Relaxed structures from a DFT study of CH2CN adsorbed on N/Ti-terminated TiN(100)

They can include metastable forms and reference structures, such as a clean host or a free molecule. Learned potentials proposed many of the starting structures, and made any amorphous part.

A slab (C2H2N49Ti48), relaxed in rev-vdW-DF2 with the first 48 atoms held:
101
Lattice="10.7848 0 0 -4.148 9.9552 0 0 0 25" pbc="T T F"
N 0.01 0 6
Ti 2.084 0.415 6
N 4.158 0.83 6
Ti 6.232 1.244 6
N 8.306 1.659 6
Ti -0.405 2.074 6
N 1.669 2.489 6
Ti 3.743 2.904 6
N 5.817 3.318 6
Ti 7.891 3.733 6
N -0.82 4.148 6
Ti 1.254 4.563 6
N 3.328 4.978 6
Ti 5.402 5.392 6
N 7.476 5.807 6
Ti -1.234 6.222 6
N 0.84 6.637 6
Ti 2.914 7.052 6
N 4.988 7.466 6
Ti 7.062 7.881 6
N -1.649 8.296 6
Ti 0.425 8.711 6
N 2.499 9.126 6
Ti 4.573 9.54 6
Ti 0.01 0 8.115
N 2.084 0.415 8.115
Ti 4.158 0.83 8.115
N 6.232 1.244 8.115
Ti 8.306 1.659 8.115
N -0.405 2.074 8.115
Ti 1.669 2.489 8.115
N 3.743 2.904 8.115
Ti 5.817 3.318 8.115
N 7.891 3.733 8.115
Ti -0.82 4.148 8.115
N 1.254 4.563 8.115
Ti 3.328 4.978 8.115
N 5.402 5.392 8.115
Ti 7.476 5.807 8.115
N -1.234 6.222 8.115
Ti 0.84 6.637 8.115
N 2.914 7.052 8.115
Ti 4.988 7.466 8.115
N 7.062 7.881 8.115
Ti -1.649 8.296 8.115
N 0.425 8.711 8.115
Ti 2.499 9.126 8.115
N 4.573 9.54 8.115
N 0.01 -0.001 10.243
Ti 2.087 0.427 10.219
N 4.157 0.83 10.241
Ti 6.227 1.236 10.222
N 8.307 1.663 10.245
Ti -0.403 2.103 10.226
N 1.666 2.491 10.242
Ti 3.734 2.896 10.219
N 5.821 3.32 10.245
Ti 7.91 3.766 10.232
Ti 1.228 4.55 10.226
N 3.329 4.978 10.243
Ti 5.432 5.406 10.228
Ti -1.257 6.192 10.232
N 0.836 6.635 10.245
Ti 2.924 7.059 10.22
N 4.991 7.464 10.244
Ti 7.06 7.849 10.228
N -1.65 8.292 10.245
Ti 0.43 8.718 10.222
N 2.5 9.125 10.241
Ti 4.57 9.528 10.22
N -0.821 4.149 10.259
N 7.478 5.806 10.252
Ti 0.01 0.002 12.229
Ti 4.157 0.83 12.236
Ti 8.305 1.657 12.233
Ti 1.671 2.488 12.241
Ti 5.812 3.315 12.23
Ti 3.326 4.977 12.229
Ti 0.841 6.639 12.233
Ti 4.988 7.466 12.241
Ti -1.648 8.302 12.23
Ti 2.5 9.125 12.237
N 7.873 3.71 12.334
N -1.219 6.248 12.334
N 2.084 0.414 12.383
N 6.232 1.244 12.386
N -0.403 2.06 12.368
N 3.744 2.904 12.383
Ti -0.799 4.134 12.369
N 1.268 4.567 12.368
N 5.392 5.387 12.378
Ti 7.473 5.81 12.377
N 2.914 7.051 12.383
N 7.063 7.893 12.378
N 0.425 8.711 12.386
N 4.574 9.54 12.383
N -0.983 4.256 14.591
C 7.673 5.682 14.748
C -1.957 4.909 14.764
H 7.801 6.696 15.146
H 6.785 5.182 15.153

A slab (C2H2N49Ti48), relaxed in rev-vdW-DF2 with the first 48 atoms held:
101
Lattice="10.7848 0 0 -4.148 9.9552 0 0 0 25" pbc="T T F"
N 0.01 0 6
Ti 2.084 0.415 6
N 4.158 0.83 6
Ti 6.232 1.244 6
N 8.306 1.659 6
Ti -0.405 2.074 6
N 1.669 2.489 6
Ti 3.743 2.904 6
N 5.817 3.318 6
Ti 7.891 3.733 6
N -0.82 4.148 6
Ti 1.254 4.563 6
N 3.328 4.978 6
Ti 5.402 5.392 6
N 7.476 5.807 6
Ti -1.234 6.222 6
N 0.84 6.637 6
Ti 2.914 7.052 6
N 4.988 7.466 6
Ti 7.062 7.881 6
N -1.649 8.296 6
Ti 0.425 8.711 6
N 2.499 9.126 6
Ti 4.573 9.54 6
Ti 0.01 0 8.115
N 2.084 0.415 8.115
Ti 4.158 0.83 8.115
N 6.232 1.244 8.115
Ti 8.306 1.659 8.115
N -0.405 2.074 8.115
Ti 1.669 2.489 8.115
N 3.743 2.904 8.115
Ti 5.817 3.318 8.115
N 7.891 3.733 8.115
Ti -0.82 4.148 8.115
N 1.254 4.563 8.115
Ti 3.328 4.978 8.115
N 5.402 5.392 8.115
Ti 7.476 5.807 8.115
N -1.234 6.222 8.115
Ti 0.84 6.637 8.115
N 2.914 7.052 8.115
Ti 4.988 7.466 8.115
N 7.062 7.881 8.115
Ti -1.649 8.296 8.115
N 0.425 8.711 8.115
Ti 2.499 9.126 8.115
N 4.573 9.54 8.115
N 0.01 0 10.246
Ti 2.081 0.453 10.231
N 4.155 0.831 10.244
Ti 6.223 1.236 10.22
N 8.309 1.66 10.244
Ti -0.378 2.084 10.217
Ti 3.717 2.893 10.217
N 5.814 3.317 10.244
Ti 7.9 3.741 10.22
N -0.816 4.146 10.245
Ti 1.257 4.525 10.231
N 3.328 4.978 10.246
Ti 5.408 5.398 10.224
N 7.478 5.808 10.241
Ti -1.237 6.213 10.221
N 0.84 6.63 10.245
Ti 2.915 7.059 10.223
N 4.988 7.466 10.243
Ti 7.06 7.874 10.223
N -1.65 8.302 10.245
Ti 0.427 8.72 10.221
N 2.497 9.125 10.241
Ti 4.567 9.534 10.224
N 1.669 2.489 10.267
Ti 0.007 0.003 12.238
Ti 4.158 0.833 12.24
Ti 8.299 1.656 12.23
Ti 5.825 3.321 12.23
Ti -0.82 4.144 12.24
Ti 3.331 4.975 12.238
Ti 7.479 5.807 12.237
Ti 0.84 6.638 12.233
Ti 4.988 7.466 12.239
Ti -1.649 8.294 12.233
Ti 2.496 9.126 12.237
N -0.431 2.067 12.337
N 3.769 2.911 12.337
N 2.085 0.4 12.369
N 6.232 1.246 12.383
N 7.891 3.731 12.383
N 1.253 4.577 12.369
N 5.403 5.391 12.385
N -1.233 6.224 12.383
N 2.913 7.051 12.384
N 7.062 7.882 12.384
N 0.423 8.709 12.383
N 4.572 9.541 12.385
Ti 1.669 2.489 12.484
N 1.67 2.486 14.472
C 1.673 2.481 15.671
C 1.677 2.475 17.008
H 1.865 1.554 17.555
H 1.492 3.391 17.564

A slab (C2H2N49Ti48), relaxed in rev-vdW-DF2 with the first 48 atoms held:
101
Lattice="10.7848 0 0 -4.148 9.9552 0 0 0 25" pbc="T T F"
N 0.01 0 6
Ti 2.084 0.415 6
N 4.158 0.83 6
Ti 6.232 1.244 6
N 8.306 1.659 6
Ti -0.405 2.074 6
N 1.669 2.489 6
Ti 3.743 2.904 6
N 5.817 3.318 6
Ti 7.891 3.733 6
N -0.82 4.148 6
Ti 1.254 4.563 6
N 3.328 4.978 6
Ti 5.402 5.392 6
N 7.476 5.807 6
Ti -1.234 6.222 6
N 0.84 6.637 6
Ti 2.914 7.052 6
N 4.988 7.466 6
Ti 7.062 7.881 6
N -1.649 8.296 6
Ti 0.425 8.711 6
N 2.499 9.126 6
Ti 4.573 9.54 6
Ti 0.01 0 8.115
N 2.084 0.415 8.115
Ti 4.158 0.83 8.115
N 6.232 1.244 8.115
Ti 8.306 1.659 8.115
N -0.405 2.074 8.115
Ti 1.669 2.489 8.115
N 3.743 2.904 8.115
Ti 5.817 3.318 8.115
N 7.891 3.733 8.115
Ti -0.82 4.148 8.115
N 1.254 4.563 8.115
Ti 3.328 4.978 8.115
N 5.402 5.392 8.115
Ti 7.476 5.807 8.115
N -1.234 6.222 8.115
Ti 0.84 6.637 8.115
N 2.914 7.052 8.115
Ti 4.988 7.466 8.115
N 7.062 7.881 8.115
Ti -1.649 8.296 8.115
N 0.425 8.711 8.115
Ti 2.499 9.126 8.115
N 4.573 9.54 8.115
Ti 2.085 0.395 10.229
N 4.159 0.833 10.233
Ti 6.241 1.22 10.232
N 8.306 1.656 10.25
Ti -0.406 2.066 10.224
N 1.669 2.484 10.241
Ti 3.743 2.905 10.216
N 5.818 3.316 10.244
Ti 7.891 3.734 10.224
N -0.821 4.149 10.244
Ti 1.254 4.559 10.217
N 3.328 4.983 10.241
Ti 5.404 5.402 10.224
N 7.476 5.81 10.249
Ti -1.244 6.241 10.231
N 0.84 6.634 10.233
Ti 2.913 7.076 10.231
Ti 7.072 7.885 10.235
Ti 0.432 8.713 10.193
Ti 4.557 9.534 10.236
N 4.989 7.471 10.251
N -1.647 8.296 10.27
N 2.499 9.126 10.262
N -4.141 9.951 10.251
Ti 4.152 0.844 12.219
Ti 8.304 1.651 12.246
Ti 1.67 2.49 12.233
Ti 5.817 3.321 12.234
Ti -0.82 4.147 12.235
Ti 3.326 4.976 12.232
Ti 7.481 5.816 12.246
Ti 0.84 6.621 12.219
Ti 4.98 7.471 12.248
N 0.436 8.713 12.203
Ti -4.125 9.951 12.247
N 2.087 0.426 12.376
N 6.222 1.256 12.383
N -0.406 2.072 12.385
N 3.742 2.908 12.379
N 7.891 3.733 12.387
N 1.254 4.558 12.379
N 5.403 5.394 12.386
N -1.226 6.212 12.378
N 2.91 7.038 12.382
N 7.065 7.883 12.395
Ti -1.614 8.301 12.367
Ti 2.454 9.117 12.393
N 4.57 9.54 12.399
N -0.756 8.476 14.58
C 0.388 8.704 14.786
C 1.764 8.978 14.782
H 2.369 8.174 15.221
H 2.014 9.954 15.22
